Relaxed structures from a DFT study of H in place of O at the 180° domain wall on (010) in polar orthorhombic (Pca21) Hf0.5Zr0.5O2

They can include metastable forms and reference structures, such as a clean host or a free molecule. Learned potentials proposed many of the starting structures, and made any amorphous part.

The defect with the wall at one place (HHf36O143Zr36, charge +1), relaxed in r2SCAN+rVV10:
216
Lattice="5.0629 5.2509 0 -5.0629 5.2509 0 -0.0001 0.0004 45.5355" pbc="T T T"
O -1.294 4.095 0.018
O 3.768 4.095 0.018
O -3.843 6.318 0.022
O 1.22 6.318 0.022
Hf 0.009 2.553 1.213
Zr -2.482 5.342 1.237
Zr 2.581 5.342 1.237
Hf 0.009 7.804 1.213
O 1.735 1.952 2.242
O 1.735 7.202 2.243
O -0.792 6.057 2.282
O 4.271 6.057 2.282
O -0.868 3.463 2.805
O -0.868 8.714 2.805
O -3.401 4.543 2.854
O 1.662 4.543 2.854
Zr -2.588 2.795 3.887
Zr 2.474 2.795 3.887
Hf -0.059 5.128 3.905
Hf -0.059 10.379 3.905
O -1.304 1.45 4.906
O -3.85 6.476 4.903
O 1.213 6.476 4.904
O -1.304 6.701 4.907
O 1.22 3.858 5.265
O -1.295 4.067 5.264
O 3.768 4.067 5.264
O 1.22 9.109 5.265
Hf -0.046 2.489 6.25
Zr -2.576 5.431 6.257
Zr 2.487 5.431 6.257
Hf -0.046 7.74 6.25
O 1.77 1.972 7.245
O 1.77 7.223 7.245
O -0.75 5.997 7.271
O 4.313 5.997 7.271
O -0.751 3.367 7.95
O -3.292 4.6 7.978
O 1.771 4.6 7.978
O -0.751 8.618 7.95
Zr -2.585 2.81 8.937
Zr 2.478 2.81 8.937
Hf -0.055 5.106 8.945
Hf -0.055 10.356 8.945
O 1.201 1.245 9.936
O -1.316 1.421 9.938
O 1.2 6.496 9.936
O -1.316 6.672 9.938
O 1.213 3.868 10.331
O -1.302 4.049 10.329
O 3.76 4.049 10.33
O 1.213 9.119 10.331
Hf -0.058 2.479 11.281
Zr -2.587 5.432 11.287
Zr 2.475 5.433 11.288
Hf -0.056 7.73 11.282
O 1.766 1.967 12.285
O -0.753 5.992 12.312
O 4.311 5.991 12.311
O 1.769 7.221 12.283
O -0.738 3.355 12.999
O -3.279 4.603 13.028
O 1.783 4.602 13.027
O -0.737 8.607 13.001
Zr -2.579 2.807 13.971
Zr 2.482 2.806 13.969
Hf -0.05 5.1 13.979
Hf -0.047 10.353 13.978
O -1.315 1.419 14.985
O -3.859 6.489 14.991
O 1.2 6.491 14.979
O -1.319 6.67 14.986
O 1.223 3.855 15.375
O 3.769 4.05 15.368
O -1.295 4.051 15.37
O 1.223 9.11 15.377
Hf -0.056 2.475 16.323
Zr -2.585 5.423 16.328
Zr 2.48 5.422 16.319
Hf -0.06 7.732 16.312
O 1.732 7.193 17.34
O 1.73 1.937 17.376
O -0.777 6.012 17.374
O 4.284 6.003 17.378
O -0.749 3.369 18.02
O -0.735 8.622 18.031
O -3.276 4.597 18.07
O 1.786 4.582 18.052
Zr -2.569 2.776 18.986
Zr 2.529 2.791 19.011
Hf -0.008 5.109 18.994
Hf -0.017 10.365 19.023
O -1.295 1.46 20.044
O 1.227 6.427 20.08
O -1.287 6.689 20.073
O -3.846 6.437 20.177
O 1.256 3.782 20.394
O -1.262 4.08 20.374
O 3.797 4.101 20.386
O 1.248 9.027 20.382
Hf -0.099 2.527 21.354
Zr -2.547 5.333 21.385
Zr 2.491 5.388 21.419
Hf -0.061 7.758 21.399
H 1.557 1.933 22.486
O 4.181 6.145 22.512
O 1.575 7.103 22.52
O -1.053 6.189 22.607
O -0.885 3.485 22.95
O 1.644 4.479 22.993
O -3.427 4.614 22.998
O -0.884 8.728 22.975
Zr -2.51 2.719 24.079
Zr 2.595 2.711 24.122
Hf -0.004 5.191 24.078
Hf -0.043 10.436 24.096
O -3.807 6.393 25.197
O -1.277 1.498 25.253
O 1.175 3.681 25.273
O -1.339 4.211 25.282
O 3.686 4.181 25.292
O 1.228 6.377 25.282
O -1.284 6.763 25.323
O 1.166 8.945 25.254
Hf -0.129 2.704 26.532
Zr -2.681 5.183 26.545
Zr 2.353 5.16 26.576
Hf -0.095 7.956 26.553
O -1.833 3.334 27.524
O 0.698 4.421 27.584
O -1.805 8.588 27.553
O 0.709 9.69 27.562
O 0.851 1.747 28.021
O -1.696 5.993 28.108
O 3.376 6.008 28.094
O 0.847 6.994 28.052
Hf -0.024 0.118 29.209
Hf -0.027 5.37 29.226
Zr -2.554 7.708 29.197
Zr 2.513 7.711 29.199
O 1.2 3.785 30.185
O -1.316 4.034 30.182
O 3.749 4.039 30.184
O 1.2 9.037 30.178
O -1.289 1.395 30.53
O -3.84 6.429 30.522
O 1.227 6.433 30.532
O -1.291 6.645 30.537
Hf -0.043 2.757 31.568
Zr -2.58 5.066 31.576
Zr 2.487 5.065 31.576
Hf -0.042 8.011 31.567
O -1.862 3.27 32.522
O 0.66 4.503 32.549
O -1.86 8.521 32.524
O 0.661 9.755 32.548
O 0.687 1.863 33.218
O -1.837 5.904 33.248
O 3.229 5.906 33.247
O 0.684 7.116 33.221
Hf -0.024 0.134 34.262
Hf -0.024 5.384 34.261
Zr -2.556 7.686 34.255
Zr 2.506 7.686 34.254
O 1.22 3.813 35.214
O -1.296 4 35.214
O 3.767 4.001 35.214
O 1.22 9.065 35.215
O -1.282 1.371 35.603
O -3.829 6.442 35.602
O 1.235 6.442 35.602
O -1.282 6.622 35.604
Hf -0.027 2.759 36.599
Zr -2.56 5.056 36.607
Zr 2.503 5.056 36.608
Hf -0.027 8.01 36.6
O -1.851 3.265 37.566
O 0.671 4.497 37.594
O -1.851 8.516 37.566
O 0.671 9.748 37.594
O 0.672 1.867 38.271
O -1.848 5.894 38.297
O 3.215 5.895 38.297
O 0.672 7.118 38.271
Hf -0.033 0.125 39.294
Hf -0.033 5.376 39.294
Zr -2.566 7.685 39.288
Zr 2.497 7.685 39.288
O 1.215 3.798 40.28
O -1.299 4.008 40.279
O 3.764 4.008 40.279
O 1.215 9.049 40.28
O -1.292 1.389 40.639
O -3.838 6.415 40.636
O 1.225 6.415 40.636
O -1.292 6.64 40.639
Hf -0.02 2.736 41.64
Hf -0.02 7.987 41.64
Zr -2.553 5.071 41.659
Zr 2.51 5.071 41.658
O -1.74 3.322 42.69
O 0.79 4.402 42.739
O -1.74 8.573 42.69
O 0.79 9.653 42.739
O 0.716 1.808 43.261
O -1.811 5.914 43.3
O 3.252 5.914 43.3
O 0.716 7.059 43.261
Zr 2.405 2.524 44.308
Hf -0.086 5.312 44.332
Hf 4.977 5.313 44.332
Zr 2.405 7.775 44.308
O -1.296 1.548 45.522
O 1.215 3.77 45.525
O -1.296 6.798 45.522
O 1.215 9.021 45.525

The defect with the wall at one place (HHf36O143Zr36, charge +1), relaxed in r2SCAN+rVV10:
216
Lattice="5.0629 5.2509 0 -5.0629 5.2509 0 -0.0001 0.0004 45.5355" pbc="T T T"
O -1.302 4.093 0.019
O 3.761 4.092 0.019
O -3.851 6.315 0.022
O 1.212 6.315 0.023
Hf 0.002 2.551 1.214
Zr -2.488 5.34 1.238
Zr 2.575 5.34 1.238
Hf 0.002 7.801 1.214
O 1.729 1.951 2.242
O 1.729 7.202 2.242
O -0.798 6.056 2.282
O 4.264 6.056 2.282
O -0.873 3.462 2.805
O -0.874 8.713 2.805
O -3.407 4.542 2.855
O 1.656 4.543 2.855
Zr -2.594 2.795 3.887
Zr 2.468 2.794 3.887
Hf -0.065 5.128 3.906
Hf -0.065 10.379 3.906
O -1.308 1.45 4.906
O -3.855 6.477 4.903
O 1.208 6.477 4.903
O -1.308 6.701 4.906
O 1.214 3.858 5.265
O -1.3 4.067 5.264
O 3.762 4.067 5.263
O 1.214 9.109 5.265
Hf -0.05 2.49 6.251
Zr -2.58 5.433 6.257
Zr 2.482 5.433 6.257
Hf -0.051 7.74 6.251
O 1.767 1.974 7.244
O 1.768 7.224 7.243
O -0.753 5.998 7.271
O 4.31 5.998 7.27
O -0.753 3.369 7.95
O -3.295 4.602 7.977
O 1.768 4.602 7.977
O -0.753 8.62 7.95
Zr -2.588 2.813 8.937
Zr 2.475 2.813 8.937
Hf -0.057 5.108 8.945
Hf -0.058 10.359 8.945
O 1.199 1.249 9.934
O -1.318 1.424 9.936
O 1.198 6.5 9.934
O -1.318 6.675 9.937
O 1.211 3.872 10.33
O -1.305 4.052 10.329
O 3.758 4.052 10.329
O 1.211 9.124 10.33
Hf -0.059 2.483 11.28
Zr -2.588 5.438 11.286
Zr 2.474 5.438 11.287
Hf -0.057 7.734 11.281
O 1.769 1.974 12.282
O -0.75 5.995 12.309
O 4.313 5.995 12.308
O 1.772 7.227 12.28
O -0.736 3.36 13
O -3.278 4.609 13.028
O 1.784 4.608 13.027
O -0.736 8.612 13.001
Zr -2.58 2.814 13.97
Zr 2.481 2.814 13.968
Hf -0.05 5.105 13.979
Hf -0.048 10.359 13.977
O 1.204 1.25 14.983
O -1.314 1.423 14.98
O 1.201 6.501 14.974
O -1.317 6.675 14.98
O 1.222 3.868 15.376
O -1.296 4.053 15.372
O 3.768 4.053 15.368
O 1.222 9.123 15.376
Hf -0.052 2.481 16.32
Zr -2.582 5.436 16.322
Zr 2.483 5.433 16.316
Hf -0.056 7.738 16.31
O 1.759 7.217 17.32
O 1.755 1.959 17.357
O -0.751 6.006 17.355
O 4.308 5.999 17.361
O -0.734 3.367 18.033
O -0.723 8.623 18.037
O -3.263 4.616 18.073
O 1.794 4.603 18.062
Zr -2.576 2.796 18.985
Zr 2.516 2.812 19.014
Hf -0.019 5.112 18.997
Hf -0.022 10.365 19.023
O -1.298 1.444 20.011
O 1.224 6.466 20.035
O -1.293 6.684 20.032
O -3.837 6.483 20.133
O 1.249 3.829 20.421
O -1.274 4.056 20.392
O 3.793 4.076 20.399
O 1.246 9.084 20.391
Hf -0.09 2.51 21.34
Zr -2.534 5.372 21.356
Zr 2.505 5.428 21.386
Hf -0.034 7.741 21.38
O -0.727 0.788 22.394
H 1.728 1.985 22.39
O -0.821 6.046 22.431
O 1.762 7.206 22.392
O -0.754 3.398 23.037
O -0.783 8.655 23.039
O 1.748 4.53 23.054
O -3.303 4.642 23.06
Zr -2.562 2.815 24.085
Hf -0.037 5.135 24.088
Hf -0.035 10.392 24.079
Zr 2.526 2.856 24.155
O -3.809 6.525 25.01
O -1.275 1.467 25.07
O 1.246 6.484 25.065
O -1.265 6.725 25.09
O 1.224 3.878 25.444
O -1.295 4.102 25.412
O 3.753 4.089 25.414
O 1.213 9.124 25.411
Hf -0.054 2.525 26.451
Zr -2.577 5.438 26.465
Zr 2.482 5.441 26.484
Hf -0.034 7.769 26.462
O 1.69 1.945 27.447
O -0.841 6.083 27.517
O 4.233 6.082 27.502
O 1.694 7.194 27.47
O -0.811 3.44 28.05
O -0.814 8.694 28.046
O -3.347 4.59 28.079
O 1.719 4.593 28.099
Zr -2.505 2.736 29.136
Zr 2.551 2.73 29.125
Hf -0.015 10.435 29.145
Hf -0.016 5.188 29.152
O -1.273 1.489 30.284
O 1.167 3.697 30.314
O 3.715 4.189 30.347
O -3.826 6.399 30.311
O 1.234 6.402 30.322
O -1.276 6.742 30.287
O 1.167 8.953 30.311
O -1.349 4.192 30.351
Hf -0.117 2.688 31.57
Zr -2.7 5.162 31.601
Zr 2.366 5.155 31.6
Hf -0.115 7.938 31.567
O -1.828 3.305 32.575
O 0.703 4.413 32.623
O -1.826 8.555 32.576
O 0.702 9.665 32.621
O 0.828 1.737 33.089
O 3.357 5.978 33.147
O 0.822 6.992 33.095
O -1.707 5.977 33.15
Zr -2.564 7.698 34.234
Zr 2.497 7.698 34.233
Hf -0.033 0.106 34.255
Hf -0.032 5.357 34.255
O 1.196 3.774 35.231
O -1.321 4.023 35.228
O 3.742 4.023 35.228
O 1.196 9.026 35.231
O -1.303 1.384 35.577
O -3.851 6.417 35.574
O 1.213 6.417 35.576
O -1.303 6.635 35.578
Hf -0.051 2.745 36.604
Zr -2.584 5.056 36.612
Zr 2.478 5.056 36.612
Hf -0.05 7.996 36.604
O -1.858 3.267 37.576
O 0.664 4.484 37.603
O -1.857 8.518 37.576
O 0.664 9.735 37.603
O 0.676 1.851 38.26
O -1.845 5.897 38.287
O 3.218 5.898 38.287
O 0.676 7.102 38.26
Hf -0.043 0.117 39.294
Hf -0.043 5.368 39.294
Zr -2.576 7.682 39.288
Zr 2.487 7.682 39.288
O 1.204 3.79 40.283
O -1.311 4.007 40.282
O 3.752 4.007 40.282
O 1.204 9.041 40.283
O -1.302 1.387 40.637
O -3.849 6.408 40.635
O 1.214 6.408 40.635
O -1.302 6.638 40.638
Hf -0.031 2.731 41.642
Hf -0.031 7.982 41.642
Zr -2.564 5.068 41.661
Zr 2.498 5.068 41.661
O -1.749 3.319 42.692
O 0.781 4.397 42.741
O -1.749 8.57 42.692
O 0.781 9.648 42.742
O 0.71 1.802 43.26
O -1.818 5.911 43.3
O 3.245 5.911 43.3
O 0.71 7.053 43.26
Zr 2.396 2.521 44.309
Hf -0.094 5.309 44.334
Hf 4.969 5.309 44.334
Zr 2.396 7.772 44.309
O -1.303 1.545 45.521
O 1.207 3.768 45.525
O -1.303 6.796 45.521
O 1.208 9.019 45.526
